Relaxed surfaces of TlAgZn2O4 (R-3m)

Miller indices refer to the conventional cell with roughly a = 3.3 Å, c = 34.6 Å. A slab's termination, or an adsorbate's site, needn't be the most stable one. Unless it was free, the lattice is the bulk crystal's, which may come from another functional.

A (10-14) slab (4 Ag, 16 O, 4 Tl and 8 Zn atoms), relaxed in r2SCAN:
32
Lattice="3.3163 0 0 0 12.2304 0 0 0 23.8957" pbc="T T F"
O 1.658 8.975 7.178
O 0 6.293 7.536
Tl 0 10.207 7.702
Zn 1.658 7.121 7.887
O 1.658 11.753 8.146
Ag 0 4.365 8.16
Zn 1.658 1.395 8.277
O 0 2.279 8.606
O 1.658 7.258 9.984
O 0 9.905 9.997
Tl 1.658 11.267 10.543
Ag 1.658 5.25 10.625
Zn 0 8.012 10.611
Zn 0 2.415 10.664
O 0 0.489 11.066
O 1.658 3.214 11.272
O 0 8.117 12.624
O 1.658 10.842 12.83
Zn 1.658 8.916 13.232
Zn 1.658 3.319 13.285
Ag 0 6.081 13.27
Tl 0 0.064 13.352
O 1.658 1.426 13.899
O 0 4.073 13.911
O 1.658 9.052 15.29
Zn 0 9.936 15.618
Ag 1.658 6.966 15.735
O 0 11.809 15.75
Zn 0 4.21 16.009
Tl 1.658 1.124 16.194
O 1.658 5.038 16.359
O 0 2.357 16.718

A (11-20) slab (7 Ag, 28 O, 7 Tl and 14 Zn atoms), relaxed in r2SCAN:
56
Lattice="5.744 0 0 1.9147 11.6154 0 0 0 24.3489" pbc="T T F"
O 1.684 1.167 6.962
O 5.975 10.448 6.962
Tl 0 0 7.054
O 3.605 3.761 7.406
O 4.054 7.855 7.406
Ag 3.829 5.808 7.52
Zn 1.949 2.954 7.568
Zn 5.71 8.662 7.568
Tl 2.872 0 8.675
O 4.711 1.171 8.747
O 2.948 10.444 8.747
Zn 4.673 3.152 8.889
Zn 2.986 8.464 8.889
O 0.822 3.685 8.95
Ag 0.957 5.808 8.986
O 6.837 7.931 8.95
O 1.9 1.169 10.441
O 5.759 10.447 10.441
Tl 0 0 10.46
Zn 1.858 3.126 10.572
O 3.744 3.694 10.574
Ag 3.829 5.808 10.577
O 3.914 7.921 10.574
Zn 5.8 8.489 10.572
Tl 2.872 0 12.174
O 4.779 1.16 12.174
Zn 4.728 3.12 12.174
O 0.877 3.703 12.174
Ag 0.957 5.808 12.174
O 6.782 7.912 12.174
Zn 2.931 8.495 12.174
O 2.88 10.455 12.174
Zn 1.858 3.126 13.777
O 3.744 3.694 13.775
Ag 3.829 5.808 13.772
O 3.914 7.921 13.775
Zn 5.8 8.489 13.777
Tl 0 0 13.889
O 1.9 1.169 13.908
O 5.759 10.447 13.908
O 0.822 3.685 15.399
Ag 0.957 5.808 15.363
O 6.837 7.931 15.399
Zn 4.673 3.152 15.46
Zn 2.986 8.464 15.46
O 4.711 1.171 15.602
O 2.948 10.444 15.602
Tl 2.872 0 15.674
Zn 1.949 2.954 16.781
Ag 3.829 5.808 16.829
Zn 5.71 8.662 16.781
O 3.605 3.761 16.943
O 4.054 7.855 16.943
Tl 0 0 17.295
O 1.684 1.167 17.387
O 5.975 10.448 17.387

A (10-17) slab (10 Ag, 40 O, 10 Tl and 20 Zn atoms), relaxed in r2SCAN:
80
Lattice="6.6326 0 0 -1.6582 13.4099 0 0 0 26.8384" pbc="T T F"
O 1.659 7.56 8.044
O 4.968 7.554 8.043
Ag 1.663 2.197 8.126
Zn 1.689 12.397 8.224
Zn 4.978 12.396 8.223
Tl -0.005 8.886 8.31
Tl 3.314 8.897 8.306
O 1.643 10.497 8.428
O 4.984 10.494 8.425
O 0.015 13.338 8.351
O 3.332 13.29 8.375
O 0.01 4.964 8.892
O 3.303 4.959 8.892
Zn 1.658 5.906 9.129
Zn 4.971 5.877 9.096
Ag -0.053 3.247 9.957
Ag 3.376 3.244 9.96
Zn 4.979 0.415 10.277
Zn 1.663 0.405 10.38
O -0.003 9.019 10.607
O 3.316 9.014 10.6
O -0.006 1.332 10.848
O 3.332 1.331 10.852
Tl 1.66 10.474 10.859
Tl 4.97 10.476 10.86
O 1.657 6.41 11.141
O 4.973 6.4 11.125
O -0.001 12.005 11.108
O 3.315 12.009 11.106
Zn -0.006 7.304 11.615
Zn 3.319 7.304 11.619
Ag 1.658 4.601 12.225
Ag 4.975 4.602 12.225
Zn 0 1.812 12.79
Zn 3.321 1.815 12.794
O 1.662 10.471 13.146
O 4.969 10.472 13.147
O 1.659 2.754 13.275
O 4.978 2.758 13.277
Tl 0 11.96 13.434
Tl 3.316 11.99 13.404
O -0.004 7.781 13.561
O 3.316 7.786 13.563
O 0.005 0.067 13.691
O 3.312 0.068 13.693
Zn 1.654 8.724 14.045
Zn 4.974 8.727 14.049
Ag -0.001 5.937 14.613
Ag 3.316 5.939 14.614
Zn 1.655 3.236 15.22
Zn 4.98 3.236 15.223
O 0.002 4.14 15.714
O 3.317 4.13 15.697
O 0.002 11.94 15.733
O 3.318 11.944 15.731
Tl 0.005 0.063 15.979
Tl 3.315 0.065 15.979
O 1.642 9.208 15.986
O 4.981 9.207 15.99
O 1.659 1.526 16.239
O 4.977 1.52 16.231
Zn 3.311 10.135 16.459
Zn -0.004 10.125 16.562
Ag 1.598 7.295 16.878
Ag 5.028 7.293 16.881
Zn 3.317 4.634 17.71
Zn 0.003 4.662 17.742
O 1.672 5.58 17.946
O 4.965 5.575 17.946
O 3.332 0.043 18.41
O 6.623 0.045 18.413
Tl 1.66 1.642 18.532
Tl 4.979 1.654 18.528
O 3.301 10.611 18.487
O -0.016 10.66 18.464
Zn 1.628 11.552 18.615
Zn 4.971 11.553 18.616
Ag 3.311 8.343 18.712
O 0.007 2.985 18.795
O 3.316 2.979 18.794

A (1 0 -1 10) slab (5 Ag, 20 O, 5 Tl and 10 Zn atoms), relaxed in r2SCAN with the first 16 atoms held:
40
Lattice="3.3163 0 0 0 15.0521 0 0 0 24.6215" pbc="T T F"
O 0 0.011 10.322
Zn 0 8.961 10.389
Zn 1.658 1.051 10.706
O 1.658 10.001 10.773
O 0 7.452 11.633
O 0 4.386 11.679
Tl 1.658 5.919 11.656
Ag 0 13.445 11.656
O 1.658 1.837 12.538
Zn 1.658 10.787 12.605
Zn 0 2.877 12.922
O 0 11.827 12.989
O 1.658 9.279 13.849
Ag 1.658 0.22 13.872
O 1.658 6.212 13.895
Tl 0 7.746 13.872
O 0 0.624 7.093
O 0 3.529 7.139
Tl 1.658 2.043 7.18
Ag 0 10.57 7.865
O 1.658 13.247 8.3
Zn 0 14.286 8.405
Zn 1.658 7.347 8.544
O 0 8.341 8.46
Tl 0 4.029 9.306
O 1.658 5.669 9.358
O 1.658 2.556 9.484
Ag 1.658 11.779 9.662
O 0 3.626 14.757
Zn 0 12.538 14.855
Zn 1.658 4.62 15.124
O 1.658 13.551 15.109
Ag 0 1.909 15.977
Tl 1.658 9.763 16.112
O 0 8.21 16.24
O 0 11.143 16.221
Zn 1.658 14.645 16.738
O 1.658 5.539 16.855
Zn 0 6.379 16.878
O 0 0.243 17.242
